Relaxed crystal structures

Ti3Fe4Sb3 (P3m1), relaxed in r2SCAN:
{"group": "P3m1", "cell": {"a": 4.232, "c": 10.322}, "sites": [["Sb", "1a", 0, 0, 0], ["Sb", "1c", "2/3", "1/3", 0.3262], ["Sb", "1b", "1/3", "2/3", 0.6527], ["Fe", "1a", 0, 0, 0.2447], ["Fe", "1c", "2/3", "1/3", 0.5793], ["Fe", "1b", "1/3", "2/3", 0.9078], ["Ti", "1a", 0, 0, 0.4867], ["Ti", "1c", "2/3", "1/3", 0.8316], ["Ti", "1b", "1/3", "2/3", 0.1646], ["Fe", "1a", 0, 0, 0.7435]]}

TiFeCoSi (P4/nmm), relaxed in r2SCAN:
{"group": "P4/nmm", "origin": 2, "cell": {"a": 3.993, "c": 5.746}, "sites": [["Fe", "2a", 0.75, 0.25, 0], ["Co", "2b", 0.75, 0.25, 0.5], ["Ti", "2c", 0.25, 0.25, 0.2469], ["Si", "2c", 0.25, 0.25, 0.7503]]}

TiFeNiAl (P4/nmm), relaxed in r2SCAN:
{"group": "P4/nmm", "origin": 2, "cell": {"a": 4.118, "c": 5.778}, "sites": [["Fe", "2a", 0.75, 0.25, 0], ["Ni", "2b", 0.75, 0.25, 0.5], ["Ti", "2c", 0.25, 0.25, 0.2408], ["Al", "2c", 0.25, 0.25, 0.7501]]}

Ti3Fe2Co2Si (P-4m2), relaxed in r2SCAN:
{"group": "P-4m2", "cell": {"a": 4.115, "c": 5.815}, "sites": [["Si", "1a", 0, 0, 0], ["Ti", "1b", 0.5, 0.5, 0], ["Ti", "1c", 0.5, 0.5, 0.5], ["Ti", "1d", 0, 0, 0.5], ["Fe", "2g", 0, 0.5, 0.2496], ["Co", "2g", 0, 0.5, 0.7569]]}

TiMnFe4Si2 (P4/mmm), relaxed in r2SCAN:
{"group": "P4/mmm", "cell": {"a": 3.949, "c": 5.634}, "sites": [["Ti", "1a", 0, 0, 0], ["Si", "1c", 0.5, 0.5, 0], ["Si", "1b", 0, 0, 0.5], ["Mn", "1d", 0.5, 0.5, 0.5], ["Fe", "4i", 0, 0.5, 0.2549]]}

TiFe5Si2 (P4/mmm), relaxed in r2SCAN:
{"group": "P4/mmm", "cell": {"a": 3.947, "c": 5.61}, "sites": [["Ti", "1a", 0, 0, 0], ["Si", "1c", 0.5, 0.5, 0], ["Si", "1b", 0, 0, 0.5], ["Fe", "1d", 0.5, 0.5, 0.5], ["Fe", "4i", 0, 0.5, 0.2557]]}

Ti4Fe3Co5 (P-6m2), relaxed in r2SCAN:
{"group": "P-6m2", "cell": {"a": 4.786, "c": 7.718}, "sites": [["Ti", "2h", "1/3", "2/3", 0.1904], ["Ti", "2i", "2/3", "1/3", 0.3118], ["Co", "2g", 0, 0, 0.2554], ["Fe", "3j", 0.8315, 0.1685, 0], ["Co", "3k", 0.1706, 0.8294, 0.5]]}

TiFeCoSn (P4/nmm), relaxed in r2SCAN:
{"group": "P4/nmm", "origin": 2, "cell": {"a": 4.35, "c": 5.963}, "sites": [["Fe", "2a", 0.75, 0.25, 0], ["Co", "2b", 0.75, 0.25, 0.5], ["Ti", "2c", 0.25, 0.25, 0.2448], ["Sn", "2c", 0.25, 0.25, 0.748]]}

TiFeRuAl (P4/nmm), relaxed in r2SCAN:
{"group": "P4/nmm", "origin": 2, "cell": {"a": 4.273, "c": 5.92}, "sites": [["Fe", "2a", 0.75, 0.25, 0], ["Ru", "2b", 0.75, 0.25, 0.5], ["Ti", "2c", 0.25, 0.25, 0.251], ["Al", "2c", 0.25, 0.25, 0.7519]]}

TiNbFe3Al (P63mc), relaxed in r2SCAN:
{"group": "P6_3mc", "cell": {"a": 4.851, "c": 8.034}, "sites": [["Ti", "2b", "1/3", "2/3", 0.064], ["Nb", "2b", "1/3", "2/3", 0.435], ["Al", "2a", 0, 0, 0.0007], ["Fe", "6c", 0.8282, 0.1718, 0.2499]]}
